Relaxed point defects in Sr3Sn5 (Cmcm)

Each is one defect in a periodic cell, named by the atoms that it adds and removes. Nearby atoms may have rearranged, and its site needn't be the most stable one. Unless it was free, the lattice is the bulk crystal's, which may come from another functional.

One interstitial Ne atom (NeSn40Sr24), relaxed in r2SCAN with the lattice free:
65
Lattice="10.7408 8.7653 0.0659 -10.7203 8.7399 0.0824 -0.0187 -8.6591 10.8968" pbc="T T T"
Sr 2.167 4.432 0.087
Sr -7.453 8.778 0.099
Sr -3.183 8.787 0.083
Sr 3.254 8.76 0.106
Sr 2.231 13.136 0.128
Sn -0.001 7.169 0.681
Sn -5.327 11.535 0.712
Sn 5.489 11.505 0.729
Sn 0.027 15.874 0.748
Ne -1.994 1.343 1.103
Sr 0.125 1.393 2.797
Sn 3.329 2.634 2.796
Sn -0.013 4.822 2.782
Sr -5.368 5.794 2.771
Sr 5.39 5.777 2.77
Sn -8.619 6.971 2.818
Sn -2.084 6.977 2.846
Sn 2.094 6.971 2.828
Sn 8.625 6.979 2.797
Sn 5.519 9.243 2.767
Sr 0.031 10.139 2.807
Sn 3.34 11.321 2.85
Sn 0.006 13.596 2.83
Sn -5.306 9.215 2.851
Sn -3.215 11.352 2.857
Sn -3.4 2.833 3.076
Sn -0.022 -1.536 4.893
Sn 5.417 2.856 4.949
Sn 0.022 7.275 4.997
Sn -5.476 2.966 5.076
Sr 3.21 0.077 5.443
Sr -3.189 0.127 5.511
Sr -8.595 4.43 5.482
Sr 8.6 4.439 5.536
Sr 2.185 4.47 5.51
Sr 3.277 8.827 5.498
Sr -2.075 4.505 5.622
Sr -3.218 8.803 5.621
Sn 0.047 1.707 6.106
Sn -5.438 6.011 6.085
Sn 5.398 6.072 6.102
Sn 0.036 10.389 6.115
Sn -8.518 1.951 8.118
Sn 0.05 -4.677 8.198
Sn -3.239 -2.454 8.181
Sn 3.186 -2.472 8.15
Sr -0.002 -1.224 8.236
Sn -5.357 -0.324 8.237
Sn 5.243 -0.322 8.179
Sn 2.174 1.916 8.239
Sn -3.336 6.257 8.242
Sn 3.278 6.307 8.248
Sn -2.058 1.923 8.252
Sn 8.71 1.907 8.257
Sr -5.327 3.118 8.314
Sr 5.424 3.142 8.282
Sn 0.077 4.055 8.294
Sr 0.021 7.505 8.307
Sn 0.257 -6.997 10.178
Sn 5.26 -2.739 10.318
Sn -5.35 -2.625 10.32
Sn 0.058 1.728 10.386
Sr 7.363 -0.161 10.699
Sr -2.141 -4.221 10.917
Sr -2.137 4.459 10.971
